Relaxed structures: amorphous Zn60W20In11Si9 oxide

A learned potential made each cell by melting and quenching, and DFT then relaxed it at 0 K.

A cell of the glass, with its volume free (In4O62Si4W8Zn24), relaxed in r2SCAN+rVV10:
102
Lattice="11.1698 0 0 0 11.1698 0 0 0 11.1698" pbc="T T T"
Zn 10.509 0.239 0.117
Zn 7.431 1.577 0.055
O 3.511 9.763 0.147
O 1.051 2.135 0.615
O 4.258 6.897 0.805
O 5.719 0.792 0.931
O 9.011 1.041 0.909
O 10.292 6.228 0.913
O 5.994 9.279 1.227
Si 6.67 4.773 1.264
W 4.636 10.462 1.337
O 7.275 3.249 1.372
O 3.18 0.908 1.62
O 0.607 11.001 1.644
Si 1.573 1.096 1.835
In 4.933 2.54 1.865
O 2.771 3.673 1.853
O 5.242 4.598 2.012
Zn 3.395 5.547 2.139
O 7.371 6.023 2.078
Zn 8.89 2.321 2.309
O 1.685 6.682 2.294
W 11.107 6.997 2.322
In 5.666 7.453 2.271
O 10.73 8.712 2.356
O 9.822 3.868 2.829
O 4.21 10.039 3.019
O 1.228 1.794 3.277
Zn 8.689 5.306 3.421
Zn 11.059 10.348 3.366
Zn 0.321 3.609 3.46
O 4.224 6.463 3.69
Zn 2.877 2.653 3.82
O 10.349 6.344 3.816
O 9.441 0.074 3.896
O 4.699 2.217 3.883
O 8.05 2.252 4.223
O 6.254 8.12 4.171
O 1.883 4.349 4.26
Zn 5.743 6.18 4.847
Zn 5.049 9.634 4.762
O 1.104 10.144 4.915
O 7.573 5.512 4.99
Zn 2.969 6.977 5.024
Zn 7.825 8.703 4.954
O 9.682 8.7 4.987
O 7.026 10.53 5.121
W 8.324 0.673 5.168
O 1.107 7.429 5.31
Zn 7.472 3.595 5.627
O 3.785 0.141 5.669
O 3.509 8.778 5.667
In 4.886 2.044 5.944
Si 2.002 4.217 5.878
W 10.717 7.696 6.068
O 2.861 2.865 6.195
O 5.561 4.093 6.159
W 2.329 10.358 6.19
O 6.948 1.663 6.364
O 0.47 3.889 6.351
O 2.672 5.551 6.464
O 9.411 0.592 6.588
O 10.006 6.15 6.702
O 5.153 6.629 6.737
Zn 8.069 6.165 6.783
O 8.951 3.771 6.924
O 7.867 8.191 7.035
O 1.458 0.561 7.117
Si 5.454 5.167 7.393
O 10.929 8.639 7.541
Zn 3.925 8.089 7.58
O 5.35 9.502 7.588
W 10.468 4.102 7.817
O 2.322 9.387 7.788
Zn 2.714 1.804 7.932
Zn 10.755 0.635 7.995
O 4.69 1.58 8.041
O 6.941 5.319 8.065
Zn 6.765 1.15 8.2
W 6.886 9.061 8.323
O 0.753 5.294 8.476
Zn 2.67 5.616 8.468
O 10.725 2.535 8.569
O 4.466 4.664 8.586
O 7.553 10.642 8.869
Zn 0.851 9.302 9.149
O 3.633 7.137 9.242
O 9.588 4.98 9.322
O 2.206 2.804 9.444
Zn 5.07 2.963 9.369
O 7.012 2.5 9.592
Zn 7.755 4.354 9.562
O 11.039 10.857 9.593
O 6.553 7.965 9.66
In 0.021 6.152 10.213
Zn 5.218 6.479 10.233
O 1.008 7.926 10.468
O 1.793 5.044 10.934
O 6.543 5.182 10.861
Zn 2.874 7.898 10.958
O 4.189 3.056 11.053
W 2.34 3.361 11.162

A cell of the glass, with its volume free (In4O59Si3W8Zn23), relaxed in r2SCAN+rVV10:
97
Lattice="10.8704 0 0 0 10.8704 0 0 0 10.8704" pbc="T T T"
W 10.043 8.038 0.018
W 9.036 2.164 0.183
O 7.136 2.822 0.388
O 8.43 8.804 0.507
O 6.015 10.082 0.46
W 6.369 8.033 0.618
O 10.694 1.751 0.688
O 4.885 3.929 0.848
O 2.849 0.667 1.011
O 6.974 6.362 1.163
O 4.691 7.754 1.168
Zn 3.787 2.406 1.348
O 9.147 3.803 1.544
O 0.08 8.468 1.522
Zn 7.657 10.41 1.665
Zn 4.451 10.597 1.685
Zn 1.24 1.137 1.861
O 8.344 1.289 1.962
Zn 6.573 2.308 2.143
Zn 5.589 5.169 2.217
O 2.074 2.996 2.324
O 6.858 8.826 2.504
O 5.032 1.414 2.73
O 9.348 6.118 2.681
O 1.535 5.886 2.798
Zn 0.024 9.485 3.136
O 7.003 3.966 3.178
W 8.758 4.476 3.183
Zn 4.779 7.963 3.162
O 3.817 9.646 3.3
O 0.279 0.488 3.373
W 2.327 4.407 3.422
Zn 9.538 1.475 3.56
O 4.075 4.674 3.558
Zn 0.115 6.728 3.72
O 5.934 6.575 3.782
In 7.816 7.587 3.874
O 9.771 3.34 4.133
O 9.817 8.2 4.158
O 8.493 0.024 4.309
Zn 4.78 1.497 4.576
O 1.392 9.263 4.597
Si 3.016 9.221 4.671
O 3.43 7.638 4.836
O 8.403 5.664 4.911
O 1.646 4.095 5.011
Zn 0.626 10.859 5.439
Zn 5.159 6.159 5.492
O 6.049 0.276 5.551
O 7.632 8.753 5.701
O 0.439 6.382 5.811
W 7.703 10.655 5.908
O 3.994 2.278 6.02
O 3.46 10.1 5.955
O 0.823 1.602 6.249
Zn 2.318 6.718 6.207
In 9.996 7.956 6.272
Zn 0.167 4.439 6.425
Si 8.119 5.404 6.521
O 10.074 9.945 6.577
O 6.549 5.123 6.727
O 3.716 5.492 6.659
O 8.412 1.22 6.781
O 9.15 4.217 6.939
Zn 3.17 3.679 6.99
O 5.399 7.544 7.147
Zn 3.762 0.845 7.199
O 8.587 6.785 7.32
Zn 4.331 9.059 7.372
Si 0.989 1.987 7.806
O 1.328 3.606 7.76
O 2.264 8.022 7.779
Zn 7.15 8.1 7.779
Zn 8.546 2.737 8.025
O 7.559 9.999 7.975
In 5.142 5.782 8.302
O 2.235 1.169 8.476
O 4.607 10.561 8.534
In 9.534 10.72 8.455
O 10.469 1.671 8.616
O 6.689 2.2 8.757
O 4.335 3.759 8.755
Zn 6.344 0.073 9.371
O 10.377 9.079 9.44
W 2.424 7.71 9.559
O 6.487 4.873 9.657
O 3.734 6.529 9.719
O 6.451 7.814 9.722
O 9.106 3.517 9.844
Zn 3.194 0.325 9.945
W 5.615 3.148 9.913
O 8.458 0.657 10.189
O 0.945 7.049 10.305
O 2.828 9.239 10.324
O 4.747 1.627 10.462
O 9.373 6.446 10.541
Zn 8.064 5.096 10.717

A cell of the glass, with its volume free (In4O62Si4W8Zn24), relaxed in r2SCAN+rVV10:
102
Lattice="11.0409 0 0 0 11.0409 0 0 0 11.0409" pbc="T T T"
Zn 9.018 9.717 0.015
O 7.228 10.296 0.024
In 10.343 1.563 0.229
O 5.283 1.663 0.53
O 10.331 3.687 0.467
O 4.459 10.018 0.719
O 0.595 6.277 0.811
O 6.568 7.561 0.892
O 8.365 1.765 1.028
O 5.225 4.473 0.979
W 3.705 1.061 1.071
O 2.864 2.611 1.464
W 10.707 5.005 1.582
O 1.546 9.452 1.647
Zn 5.209 6.516 1.701
O 3.298 6.823 1.654
In 6.285 9.679 1.767
O 0.492 0.934 1.853
Zn 3.391 8.784 1.902
O 9.543 10.176 1.939
O 9.204 5.795 2.101
Si 7.983 1.754 2.632
W 0.202 10.174 2.645
O 3.724 0.427 2.787
Zn 1.479 2.322 2.803
O 6.859 0.511 2.91
Zn 5.676 3.997 2.902
O 0.647 4.263 2.928
Zn 9.063 7.428 3.104
O 7.406 3.153 3.223
O 7.607 8.695 3.195
O 4.891 8.845 3.221
O 10.671 8.474 3.402
O 5.317 5.848 3.518
Zn 3.263 6.058 3.505
O 9.241 1.304 3.556
Zn 8.439 10.352 3.795
Zn 5.206 0.832 4.046
O 0.688 10.765 4.228
O 5.087 2.788 4.399
O 2.478 7.541 4.469
In 6.311 7.579 4.491
O 8.098 6.309 4.557
O 1.749 2.417 4.673
Zn 0.607 7.628 4.825
Zn 3.669 9.094 4.79
O 10.657 5.95 5.056
In 0.844 4.258 5.207
O 2.899 4.906 5.195
Zn 6.807 3.036 5.265
Zn 9.511 1.5 5.45
Zn 3.53 3.026 5.524
O 9.754 3.665 5.581
O 9.071 10.493 5.582
Zn 1.566 0.751 5.733
O 5.256 10.897 5.679
W 8.93 5.344 5.863
O 4.836 7.797 5.906
O 2.783 10.296 6.027
Zn 3.378 6.544 6.118
O 7.372 8.517 6.203
O 7.785 1.862 6.429
O 7.334 4.532 6.454
Si 4.029 0.102 6.74
O 0.759 8.121 6.664
O 0.003 1.4 6.754
O 3.477 1.617 6.847
Si 8.358 9.647 6.767
Zn 5.673 8.939 7.246
O 9.204 6.265 7.331
O 0.865 3.949 7.353
O 7.393 10.643 7.692
O 9.498 9.18 7.831
Si 7.797 1.161 7.891
O 3.109 7.271 7.873
W 10.754 2.777 8.074
O 4.487 10.32 8.099
W 1.611 8.21 8.212
O 9.304 3.741 8.442
Zn 10.585 10.718 8.381
O 9.322 1.162 8.52
Zn 7.235 3.941 8.467
O 1.358 10.039 8.478
Zn 9.736 7.468 8.678
O 6.454 8.243 8.908
O 6.927 1.981 8.979
O 5.198 4.002 8.97
O 0.509 7.183 9.208
O 0.475 2.247 9.59
O 7.416 5.554 9.668
Zn 4.05 9.85 9.877
O 2.561 8.526 10.139
O 5.012 6.564 10.183
W 7.071 7.215 10.184
O 2.759 4.959 10.297
W 4.523 4.854 10.359
O 8.809 7.831 10.386
O 10.573 10.658 10.456
Zn 1.371 10.056 10.645
O 2.68 0.465 10.727
Zn 6.957 1.127 10.721
Zn 2.249 6.803 10.996

A cell of the glass, with its volume free (In6O63Si3W8Zn24), relaxed in r2SCAN+rVV10:
104
Lattice="11.0466 0 0 0 11.0466 0 0 0 11.0466" pbc="T T T"
W 6.406 2.799 0.045
O 7.493 10.648 0.02
O 10.237 9.641 0.109
W 3.232 0.827 0.406
O 0.953 6.403 0.411
O 7.899 3.944 0.533
O 1.556 0.247 0.687
O 4.349 10.514 0.741
O 5.178 3.81 0.945
O 3.061 5.407 1.033
O 9.259 7.164 1.098
Zn 5.279 8.867 1.265
O 6.71 1.749 1.49
O 6.467 6.481 1.624
Zn 11.044 11.009 1.683
O 3.541 1.764 1.905
O 10.729 4.424 1.861
W 1.205 5.346 2.019
Zn 7.637 10.968 1.971
Zn 4.815 5.452 2.099
Zn 8.881 3.953 2.243
O 7.139 8.94 2.165
W 8.087 7.241 2.385
O 9.445 0.444 2.464
O 2.058 4.187 3.141
O 0.91 6.66 3.154
O 4.77 9.218 3.156
O 0.962 10.305 3.23
O 8.284 5.595 3.253
Zn 3.364 2.908 3.431
O 3.924 6.652 3.439
O 5.111 4.107 3.567
In 6.168 2.253 3.67
O 7.013 0.36 3.842
O 8.151 2.949 3.76
O 8.932 8.022 3.794
Si 4.049 8.137 4.088
Zn 6.469 9.577 4.113
In 9.07 1.034 4.422
O 2.618 8.696 4.612
O 10.872 2.297 4.82
O 4.289 1.985 4.874
Zn 7.89 4.656 4.895
W 1.152 9.855 4.902
In 4.628 5.44 5.119
Zn 1.291 6.56 5.073
O 4.949 7.902 5.424
O 10.385 10.452 5.439
O 0.38 8.199 5.535
O 1.922 0.137 5.783
O 0.251 5.083 5.754
In 9.41 8.501 5.791
O 7.402 9.17 5.762
O 6.546 5.543 5.948
O 2.863 6.14 6.116
O 6.401 2.523 6.248
W 10.883 3.402 6.211
O 9.056 3.933 6.227
Si 4.794 2.472 6.362
O 8.477 0.835 6.472
Zn 6.668 7.484 6.495
O 4.359 4.011 6.779
O 1.57 3.143 7.007
Zn 3.801 7.579 7.083
Zn 7.272 10.544 7.143
O 8.582 7.26 7.245
Zn 10.308 0.247 7.348
Zn 2.272 1.34 7.301
Zn 2.613 4.731 7.431
O 4.173 1.488 7.479
In 8.06 2.627 7.532
O 2.838 9.092 7.606
O 10.253 2.364 7.704
Zn 6.079 5.113 7.912
O 5.389 6.991 7.967
O 0.174 9.349 8.043
O 5.966 10.051 8.373
O 0.934 0.554 8.513
O 8.171 5.006 8.643
O 8.882 10.411 8.581
Si 8.66 6.591 8.735
W 1.735 9.735 8.838
Zn 4.888 0.396 8.936
O 2.556 5.515 9.207
O 10.172 6.713 9.335
Zn 5.87 8.401 9.273
O 7.427 2.356 9.513
Zn 0.637 5.49 9.644
O 3.084 10.913 9.576
Zn 0.601 2.132 9.662
O 5.611 4.523 9.718
O 7.565 7.318 9.732
O 10.928 3.83 9.965
Zn 9.093 3.918 10.069
O 1.685 8.546 10.203
W 9.091 10.767 10.315
O 4.993 1.69 10.426
O 2.492 2.401 10.409
In 3.613 4.117 10.442
O 9.878 1.29 10.554
Zn 6.281 6.156 10.719
Zn 2.927 7.048 10.748
O 4.804 7.678 10.819
Zn 10.718 7.778 10.911

A cell of the glass, with its volume free (In4O62Si4W8Zn24), relaxed in r2SCAN+rVV10:
102
Lattice="10.765 0 0 0 10.765 0 0 0 10.765" pbc="T T T"
O 10.162 3.703 0.093
O 7.818 8.309 0.065
O 10.055 9.712 0.146
O 8.527 5.873 0.224
O 7.547 3.036 0.31
O 4.254 9.128 0.343
O 5.788 6.442 0.433
O 4.374 2.768 0.537
O 6.793 0.08 0.584
Zn 6.066 1.859 0.629
Si 10.018 5.232 0.628
W 3.181 7.752 0.816
Zn 8.653 0.014 0.977
O 1.594 8.453 0.995
O 1.952 1.623 1.254
W 7.137 7.089 1.329
Si 3.47 2.064 1.712
Zn 5.43 10.019 1.83
Zn 8.796 3.287 1.881
O 9.321 1.39 2.124
Zn 10.725 8.533 2.123
O 4.462 0.909 2.21
O 9.919 5.015 2.245
O 3.472 6.835 2.332
O 6.192 8.23 2.337
Zn 0.46 1.086 2.477
O 7.266 5.669 2.607
O 8.848 7.951 2.687
O 3.261 3.067 2.986
O 0.487 10.065 3.218
O 0.693 7.236 3.423
O 6.698 10.731 3.403
O 7.369 3.132 3.472
O 4.08 9.372 3.514
O 0.469 2.86 3.627
Zn 8.085 1.26 3.726
Zn 2.192 6.239 3.815
Zn 2.295 9.739 3.833
Zn 4.899 7.686 3.877
Zn 7.821 9.226 3.897
In 9.714 6.369 4.011
O 5.185 5.746 4.064
Zn 4.916 0.298 4.17
W 6.743 4.711 4.22
O 2.27 0.969 4.357
W 2.027 2.808 4.43
O 2.547 4.591 4.823
O 6.654 8.146 5.015
Zn 10.494 9.592 4.991
O 8.915 10.75 4.97
O 8.07 5.465 5.124
O 3.055 7.222 5.37
O 4.554 1.57 5.525
O 10.504 5.039 5.546
O 9.718 7.967 5.729
O 5.911 4.05 5.751
O 1.641 9.361 5.802
In 4.135 5.413 5.977
O 1.727 2.556 6.275
O 9.276 2.698 6.348
O 5.106 9.946 6.379
Zn 1.586 0.536 6.457
Si 2.288 8.036 6.579
O 5.544 6.737 6.807
W 6.136 8.525 6.751
In 8.55 0.703 6.904
W 9.722 4.34 7.008
Si 10.137 7.519 7.229
W 4.763 1.191 7.291
O 6.658 1.578 7.26
O 1.002 7.202 7.258
O 7.645 9.406 7.274
O 10.633 0.112 7.383
O 3.08 0.485 7.622
Zn 6.468 3.625 7.585
O 9.318 6.187 7.678
Zn 2.333 3.544 7.787
O 3.13 5.364 7.761
O 3.314 8.292 7.782
O 4.337 2.817 7.973
O 0.325 4.092 8.08
O 8.277 3.89 8.387
O 9.964 8.589 8.496
Zn 4.681 6.606 8.688
O 5.875 8.25 8.691
O 5.175 0.193 8.945
O 5.688 4.837 9.017
Zn 3.588 9.759 9
O 8.597 0.458 9.106
Zn 1.62 5.757 9.143
W 10.707 10.449 9.24
O 1.603 9.942 9.421
In 6.917 9.88 9.479
Zn 8.905 2.42 9.705
O 0.066 1.406 9.787
O 2.279 3.933 9.764
Zn 4.188 3.97 9.806
Zn 7.285 4.721 10.015
O 3.141 6.666 10.149
Zn 9.596 7.7 10.186
O 0.217 6.287 10.591
Zn 1.141 2.774 10.673

A cell of the glass, with its volume free (In4O60Si3W8Zn24), relaxed in r2SCAN+rVV10:
99
Lattice="11.0341 0 0 0 11.0341 0 0 0 11.0341" pbc="T T T"
O 2.428 1.392 0.057
O 9.844 8.77 0.071
Zn 0.254 10.034 0.192
O 5.728 0.561 0.357
O 11.022 3.641 0.699
O 7.324 2.666 0.806
W 2.9 7.851 0.754
Zn 3.958 0.838 1.008
In 8.021 9.203 1
Zn 0.398 5.56 1.062
Zn 0.938 2.115 1.209
O 1.772 9.133 1.241
O 4.212 3.251 1.315
Si 6.795 1.257 1.384
O 2.252 6.23 1.365
O 4.522 8.195 1.432
O 8.021 0.187 1.476
In 8.963 3.94 1.452
Zn 5.924 6.373 1.481
O 0.245 0.304 1.595
O 7.29 7.576 1.839
O 9.99 5.607 2.269
O 7.286 4.897 2.418
Zn 9.639 0.476 2.519
O 3.692 10.923 2.699
Zn 1.717 10.763 2.78
O 6.124 1.614 2.857
Zn 8.534 6.538 2.89
O 9.261 9.35 2.896
O 9.423 2.476 3.046
In 5.681 3.736 3.033
O 4.839 5.696 3.006
O 1.552 2.059 3.141
Zn 4.348 9.152 3.2
Zn 3.054 6.241 3.319
O 2.625 8.095 3.635
Zn 4.81 0.834 4.136
O 4.043 2.801 4.121
O 2.196 4.888 4.316
W 2.26 3.11 4.428
Zn 6.054 6.516 4.418
O 5.403 8.238 4.425
O 9.458 0.367 4.494
O 1.141 10.069 4.451
O 8.071 7.537 4.586
W 8.57 9.292 4.576
O 7.074 10.172 4.833
W 9.687 2.229 4.898
O 0.04 3.537 4.955
O 6.132 4.729 5.213
W 1.859 8.545 5.339
O 0.62 7.275 5.476
O 8.302 2.938 5.636
O 4.346 10.933 5.714
O 2.245 2.408 6.05
O 9.63 9.289 6.065
Zn 0.017 10.713 6.084
O 3.425 8.136 6.157
In 5.421 9.228 6.241
O 10.593 1.468 6.438
Zn 10.703 4.775 6.365
O 5.297 2.368 6.786
W 5.717 4.077 6.871
Zn 10.235 7.61 6.901
O 1.432 9.629 6.856
O 9.394 5.934 6.968
Zn 3.843 0.998 7.202
O 4.27 4.948 7.386
Zn 0.899 2.331 7.565
Zn 3.799 6.867 7.724
O 5.578 7.625 7.662
O 6.839 10.071 7.698
O 1.945 6.869 8.007
O 0.239 4.056 8.141
O 7.018 4.374 8.077
O 2.407 1.392 8.372
Zn 8.757 5.271 8.623
O 10.572 8.375 8.634
Zn 1.546 8.691 8.603
O 4.655 0.077 8.894
Zn 6.893 7.8 8.932
Zn 1.248 5.486 9.024
W 6.36 10.839 9.25
O 7.412 1.232 9.273
O 5.151 3.157 9.645
O 8.471 7.033 9.616
Si 1.688 0.848 9.71
O 0.193 1.49 9.674
Zn 7.181 3.07 9.849
Zn 10.505 3.24 9.849
O 1.509 10.27 9.775
Si 9.977 7.621 9.929
O 2.517 4.386 10.114
O 3.084 7.933 10.06
O 8.801 4.096 10.154
O 6.808 9.333 10.286
O 11.02 6.437 10.362
W 4.151 4.107 10.755
O 5.002 5.676 10.945
